Relaxed structures: P63/mmc Mg(0001) on Pm-3m VTc(111)

7 cells of Mg(0001) on 4 of VTc(111), with [1-540] along [10-1]; the film is strained by +2.2% and +2.2% in the plane and −1.0% along its normal. The learned potential PET-MAD placed the film on the substrate, for up to three pairs of terminations. DFT then relaxed up to 6 Å on each side of the interface, with the rest of the substrate held and the rest of the film rigid, and the same atoms of each slab alone.

The strained slab of P63/mmc Mg(0001) alone (Mg35), relaxed in r2SCAN+rVV10:
35
Lattice="8.4941 0 0 -4.247 7.3561 0 0 0 24" pbc="T T F"
Mg 0.579 0.698 6.808
Mg 3.613 1.749 6.807
Mg 6.646 2.8 6.808
Mg 1.186 3.851 6.808
Mg 4.22 4.902 6.808
Mg -1.241 5.952 6.807
Mg 1.793 7.004 6.807
Mg 7.27 1.049 9.433
Mg 1.809 2.1 9.434
Mg 4.843 3.151 9.433
Mg -0.618 4.202 9.434
Mg 2.416 5.253 9.433
Mg -3.044 6.303 9.433
Mg -0.011 7.354 9.433
Mg 0.587 0.698 11.987
Mg 3.62 1.749 11.987
Mg 6.654 2.8 11.987
Mg 1.193 3.851 11.987
Mg 4.227 4.902 11.987
Mg -1.234 5.952 11.987
Mg 1.8 7.003 11.987
Mg 7.262 1.043 14.576
Mg 1.801 2.094 14.576
Mg 4.835 3.145 14.576
Mg -0.626 4.196 14.576
Mg 2.408 5.247 14.576
Mg -3.053 6.297 14.576
Mg -0.019 7.348 14.576
Mg 0.588 0.697 17.166
Mg 3.621 1.748 17.166
Mg 6.655 2.799 17.166
Mg 1.195 3.849 17.166
Mg 4.228 4.9 17.166
Mg -1.232 5.951 17.166
Mg 1.801 7.002 17.166

The interface (Mg35Tc28V28), relaxed in r2SCAN+rVV10:
91
Lattice="8.4941 0 0 -4.247 7.3561 0 0 0 36" pbc="T T F"
Tc 2.124 1.218 6.571
Tc 6.371 1.218 6.571
Tc 0 4.896 6.571
Tc 4.247 4.896 6.571
V 2.124 3.673 7.292
V 6.371 3.673 7.292
V 0.001 7.351 7.292
V 4.248 7.351 7.292
Tc 0 2.45 8.069
Tc 4.247 2.45 8.069
Tc -2.123 6.127 8.069
Tc 2.124 6.127 8.069
V 2.124 1.225 8.906
V 6.371 1.225 8.906
V 0 4.903 8.906
V 4.247 4.903 8.906
Tc -2.123 3.677 9.802
Tc 2.124 3.677 9.802
Tc -4.247 7.355 9.802
Tc 0 7.355 9.802
V 0 2.451 10.653
V 4.247 2.451 10.653
V -2.123 6.129 10.653
V 2.124 6.129 10.653
Tc 2.123 1.226 11.518
Tc 6.371 1.226 11.518
Tc 0 4.904 11.518
Tc 4.247 4.904 11.518
V 4.23 0.009 12.408
V 8.478 0.009 12.404
V 2.108 3.688 12.384
V 6.354 3.69 12.409
Tc -0.012 2.457 13.259
Tc 4.239 2.458 13.258
Tc -2.136 6.138 13.28
Tc 2.112 6.14 13.258
V 2.106 1.219 14.11
V 6.359 1.233 14.103
V -0.029 4.921 14.112
V 4.244 4.928 14.112
Tc 2.112 3.688 14.929
Tc 4.233 0.008 15.005
Tc 8.479 0.014 15.009
Tc 6.356 3.69 15.005
V 4.232 2.463 15.841
V -0.041 2.471 15.857
V 2.094 6.16 15.861
V -2.157 6.153 15.952
Tc 6.352 1.241 16.748
Tc 2.109 1.238 16.752
Tc -0.016 4.912 16.754
Tc 4.229 4.923 16.752
V 2.12 3.686 17.217
V 4.248 0.015 17.417
V 8.459 0.035 17.421
V 6.346 3.678 17.416
Mg 0.242 2.629 18.829
Mg 4.01 2.623 18.817
Mg 2.067 5.836 18.839
Mg 2.119 0.503 19.449
Mg -0.722 5.3 19.44
Mg 4.867 5.339 19.437
Mg 6.377 1.235 19.451
Mg 5.803 3.159 21.647
Mg -0.209 0.885 21.7
Mg 0.75 7.217 21.658
Mg 2.792 2.093 21.884
Mg 0.341 4.019 21.885
Mg 3.243 5.201 21.903
Mg -2.145 6.195 21.988
Mg 3.348 0.282 24.397
Mg 6.381 1.332 24.397
Mg 0.921 2.383 24.397
Mg 3.954 3.434 24.397
Mg -1.506 4.485 24.397
Mg 1.527 5.536 24.397
Mg 4.561 6.587 24.397
Mg -0.288 0.98 26.986
Mg 2.746 2.031 26.986
Mg 5.779 3.082 26.986
Mg 0.319 4.133 26.986
Mg 3.353 5.184 26.986
Mg -2.108 6.235 26.986
Mg 0.926 7.286 26.986
Mg 3.349 0.282 29.576
Mg 6.383 1.333 29.576
Mg 0.922 2.384 29.576
Mg 3.956 3.435 29.576
Mg -1.505 4.486 29.576
Mg 1.529 5.536 29.576
Mg 4.563 6.587 29.576
